Relaxed point defects in ZnBe3O4 (I-42m)

Each is one defect in a periodic cell, named by the atoms that it adds and removes. Nearby atoms may have rearranged, and its site needn't be the most stable one. Unless it was free, the lattice is the bulk crystal's, which may come from another functional.

One interstitial H atom (Be24HO32Zn8, net moment 1 μB), relaxed in r2SCAN with the lattice free:
65
Lattice="-8.059 -0.0032 0.0014 4.0297 4.0297 7.8595 0.0036 16.1152 15.719" pbc="T T T"
Be -4.033 2 1.978
Be 0.005 2.013 1.972
Zn -2.017 2.02 3.935
Be 0 4.035 3.936
Be -4.031 4.024 3.955
O -3.138 3.135 5.021
O 0.889 3.146 5.003
O -4.92 4.917 5.021
O -0.887 4.919 5.019
Be -2.013 4.029 5.903
Be 2.013 4.03 5.897
Be -8.049 6.036 5.899
Be -4.026 6.042 5.903
O -2.9 5.155 6.791
O 1.128 5.15 6.784
O -5.154 6.932 6.791
O -1.117 6.938 6.794
Zn -4.028 4.027 7.859
Zn -0.005 4.036 7.859
Be -2.014 6.041 7.872
Be 2.02 6.031 7.863
Zn -4.019 8.05 7.859
H -7.104 9.006 8.803
O -1.128 5.149 8.946
O 2.92 5.155 8.942
O -2.906 6.927 8.946
O 1.121 6.878 8.946
Be -2.025 8.052 9.837
Be 2.018 8.051 9.834
Be -0.005 10.073 9.834
O -0.887 7.168 10.724
O 3.139 7.171 10.718
O -3.14 8.949 10.73
O 0.898 8.953 10.776
Zn -6.024 10.087 11.81
Zn -2.005 10.068 11.794
Be -4.024 12.087 11.796
Be 0.009 12.085 11.795
O -3.136 11.188 12.865
O 0.894 11.198 12.879
O -4.923 12.975 12.865
O -0.879 12.974 12.862
Be -2.007 12.082 13.742
Be -6.045 12.091 13.758
Be 0.005 14.098 13.756
O -2.894 13.217 14.58
O 1.125 13.213 14.644
O -1.119 14.992 14.641
O -5.149 14.986 14.65
Zn -4.031 12.08 15.71
Be -2.004 14.107 15.712
Be 2.005 14.105 15.723
O -1.077 13.226 16.801
O 2.852 13.206 16.806
O -2.885 15.034 16.801
O 1.129 15.005 16.801
Be 0.018 14.111 17.695
Be -2 16.129 17.695
Be 2.017 16.119 17.691
O -0.88 15.231 18.582
O 3.145 15.224 18.578
O -3.132 17.001 18.589
O 0.898 17.009 18.585
Zn 2.022 18.133 19.659
Be 0.001 18.133 21.601

One interstitial Li atom (Be30LiO40Zn10), relaxed in r2SCAN with the lattice free:
81
Lattice="0.022 4.0413 7.9018 -8.1203 -0.0267 -7.9106 -20.3119 -4.1297 -7.9127" pbc="T T T"
Be -26.398 -4.129 -13.847
O -23.469 -3.249 -12.942
Zn -26.377 -2.13 -11.874
Be -24.362 -4.133 -11.846
Zn -22.343 -2.146 -11.837
O -21.161 -3.235 -10.787
Be -24.339 -2.085 -9.919
Be -20.273 -2.107 -9.883
O -23.154 -2.956 -9.05
O -19.138 -2.985 -9.006
O -25.466 -1.25 -8.998
O -21.419 -1.175 -9.045
O -17.354 -1.192 -9.001
O -13.35 -1.23 -9.023
Be -22.255 -2.073 -7.935
Be -18.248 -2.086 -7.92
Zn -28.355 -0.119 -7.92
Zn -24.348 -0.101 -7.921
Zn -20.268 -0.106 -7.947
O -21.255 -2.825 -6.954
O -17.373 -2.987 -6.83
O -23.218 -1.227 -6.816
O -19.097 -1.159 -6.84
O -15.123 -1.212 -6.837
O -11.273 -1.167 -6.821
Be -20.24 -2.064 -5.975
Be -12.126 -0.083 -5.971
Be -16.259 -2.107 -5.931
Be -22.318 -0.114 -5.929
Be -18.233 -0.07 -5.943
Be -14.343 -0.111 -5.942
Li -9.883 -0.005 -5.947
O -15.309 0.789 -5.052
O -21.173 -0.974 -5.035
O -17.12 -0.96 -5.042
O -13.063 -0.953 -5.038
O -19.378 0.792 -5.041
O -11.415 0.899 -4.979
O -7.196 0.878 -5.048
O -8.815 -1.058 -4.929
Be -20.266 -0.103 -3.951
Be -16.238 -0.069 -3.957
Zn -10.094 1.976 -3.967
Be -8.058 -0.059 -3.944
Be -12.178 -0.024 -3.783
O -19.384 -0.986 -2.863
O -15.332 -0.944 -2.891
O -11.253 -0.932 -2.86
O -17.119 0.816 -2.878
O -8.984 0.853 -2.87
O -4.932 0.878 -2.853
O -7.187 -0.924 -2.842
O -13.09 0.849 -2.845
Be -22.259 -0.088 -2.004
Be -18.246 -0.064 -1.994
Be -14.216 -0.051 -1.975
Be -10.105 -0.039 -1.976
Be -6.102 -0.041 -1.989
Be -16.217 1.953 -1.989
Be -12.162 1.955 -1.991
Be -8.091 1.991 -1.979
O -15.106 1.055 -1.086
O -11.024 1.094 -1.092
O -6.958 1.093 -1.073
O -9.234 2.894 -1.067
Zn -4.035 -0.005 -0.333
Be -6.068 2.003 -0.051
Zn -8.134 -0.017 -0.005
Be -14.209 1.932 -0.019
Be -10.145 1.988 -0.02
O -13.325 1.014 1.07
O -5.064 0.968 1.133
O -9.259 1.138 1.082
O -6.899 2.849 1.065
Be -12.184 1.766 1.936
Be -8.059 1.973 1.992
Be -4.032 2.156 2.012
O -4.948 3.166 2.879
Zn -10.107 1.99 3.914
Zn -6.083 1.994 3.932
O -3.128 3.129 5.035

One interstitial N atom (Be30NO40Zn10, net moment 1 μB), relaxed in r2SCAN with the lattice free:
81
Lattice="0.0216 -4.0963 -7.9275 8.0376 0.0095 7.9005 -20.0834 -4.0099 -7.9163" pbc="T T T"
Be -18.237 -7.976 -13.912
O -15.192 -7.199 -12.954
Zn -18.105 -6.065 -11.861
Be -16.081 -7.92 -11.699
O -12.931 -7.201 -10.82
Be -14.035 -8.084 -9.914
Be -12.04 -6.076 -9.925
Be -8.056 -6.094 -9.901
Be -16.064 -5.987 -9.841
O -10.925 -6.965 -9.038
O -14.917 -6.943 -9.014
O -13.152 -5.175 -9.029
O -9.167 -5.179 -9.029
O -5.164 -5.232 -9.047
O -17.201 -5.105 -8.977
Be -14.02 -6.068 -7.967
Be -10.064 -6.047 -7.957
Zn -3.98 -4.156 -8.019
Be -6.044 -6.105 -7.948
Zn -8.051 -4.068 -7.929
Zn -16.101 -4.009 -7.854
O -13.143 -6.971 -6.897
O -9.185 -6.925 -6.879
O -2.875 -5.257 -6.897
O -14.923 -5.19 -6.897
O -6.928 -5.202 -6.862
O -10.953 -5.147 -6.861
Be -8.053 -6.065 -5.955
Be -12.105 -6.018 -5.967
Be -1.927 -4.161 -5.991
Be -6.013 -4.084 -5.986
Be -10.059 -4.042 -5.955
Be -14.092 -4.027 -5.936
O -4.902 -4.968 -5.087
O -0.829 -5.022 -5.083
O -12.996 -4.906 -5.054
O -8.936 -4.941 -5.051
O -2.996 -3.353 -5.118
O -7.127 -3.171 -5.07
O -11.184 -3.142 -5.06
O 0.788 -3.09 -5.057
Zn -6.027 -6.054 -3.977
Be -3.992 -4.095 -4.011
Be -12.081 -4.02 -3.975
Be -8.045 -4.045 -3.98
Be -0.036 -4.044 -3.988
Zn -6.131 -2.078 -3.857
O -3.12 -4.964 -2.918
O -11.18 -4.899 -2.896
O -7.139 -4.911 -2.891
O 0.865 -4.932 -2.887
O -4.899 -3.18 -2.884
O -8.929 -3.126 -2.901
O -0.933 -3.144 -2.92
O 3.129 -3.049 -2.745
Be -10.053 -4.004 -1.996
Be -6.02 -4.048 -1.99
Be -2.019 -4.047 -2.024
Be 1.991 -4.031 -1.973
Be -4.037 -2.027 -1.997
Be -0.034 -2.028 -2.009
O -6.945 -2.908 -1.095
O -2.906 -2.923 -1.119
O 1.087 -2.914 -1.104
O -1.132 -1.136 -1.102
Zn -4.044 -4.014 -0.027
Be -2.011 -2.044 -0.035
Be 2.008 -2.033 -0.032
O 2.917 -3.018 0.951
O -5.17 -2.895 1.057
O -1.117 -2.925 1.056
O 1.121 -1.127 1.061
Be 4.183 -2.325 1.764
Be -4.032 -2.012 1.944
Be 0.018 -2.037 1.95
O 3.575 -1.565 2.949
N 2.837 -0.443 3.107
Zn -2.028 -2 3.922
Zn 5.902 -2.011 3.911
O 4.885 -0.833 5.081
Zn 8.026 -0.004 7.865

One interstitial B atom (BBe30O40Zn10, net moment 1 μB), relaxed in r2SCAN with the lattice free:
81
Lattice="-3.9958 -8 0.0021 -3.9892 -4.0056 8.0905 -12.0006 -3.9934 -0.0105" pbc="T T T"
Zn -15.962 -11.962 0.016
Be -5.965 -2.022 0.014
O -13.104 -6.935 1.018
O -5.156 -6.83 0.984
O -10.812 -5.151 0.997
O -2.886 -5.089 1.044
O -13.064 -10.902 1.054
O -10.861 -9.121 1.097
O -6.923 -9.129 1.073
O -9.068 -6.896 1.094
O -6.884 -5.123 1.092
O -5.12 -2.895 1.133
Be -11.943 -6.083 1.84
Be -6.078 -7.952 1.878
Be -4.046 -5.914 1.884
Be -9.908 -4.057 1.879
Be -11.979 -10.017 2.001
Be -13.989 -8.003 1.975
Be -9.966 -8.007 2.005
Be -7.981 -6.015 2.027
Be -6.006 -4.015 2.032
Be -3.996 -2.003 2.017
O -16.872 -12.907 2.511
O -15.084 -11.112 2.54
O -11.111 -11.134 2.928
O -12.907 -8.926 2.915
O -8.876 -8.893 2.934
O -11.119 -7.101 2.892
O -7.118 -7.123 2.906
O -8.903 -4.901 2.917
O -4.855 -4.862 2.906
O -3.052 -3.089 2.935
B -16.166 -11.836 3.224
Zn -17.892 -13.9 3.959
Zn -14.053 -10.109 3.968
Zn -9.981 -10.028 4.022
Be -12.002 -8.015 3.995
Be -7.995 -7.978 4.019
Zn -5.726 -6.258 4.013
Zn -10.087 -5.931 4.05
Be -7.95 -4.071 4.019
Be -3.968 -4.003 4.015
Be -16.009 -11.994 4.941
O -12.883 -11.168 5.104
O -8.844 -11.129 5.117
O -15.102 -8.942 5.118
O -11.106 -8.888 5.089
O -7.055 -8.87 5.129
O -12.863 -7.09 5.099
O -8.898 -7.099 5.1
O -7.021 -4.975 5.078
O -15.015 -12.985 5.496
O -16.914 -11.066 5.696
Be -11.986 -10.002 5.994
Be -7.967 -10.027 6.025
Be -13.98 -8.012 6.012
Be -9.971 -8.011 6.016
Be -7.958 -6.02 6.028
Be -5.979 -4.033 6.016
Be -13.872 -12.028 6.177
Be -15.971 -9.911 6.234
Be -6.078 -8.023 6.238
Be -11.979 -6.119 6.18
O -18.865 -14.912 6.936
O -10.89 -10.88 6.902
O -13.071 -9.114 6.913
O -9.094 -9.127 6.913
O -17.111 -13.202 7.028
O -13.026 -13.149 7.015
O -14.779 -10.891 7.031
O -10.83 -6.965 7.015
O -6.955 -6.893 7.036
O -5.122 -5.041 7.053
Zn -15.952 -12.05 8.032
Be -10.008 -9.991 7.998
Be -17.986 -14.035 8.079
Zn -11.948 -11.982 8.058
Be -13.909 -10.02 8.055
Zn -11.971 -8.057 8.068
Zn -8.066 -8.014 8.088
Be -6.015 -6.009 8.082
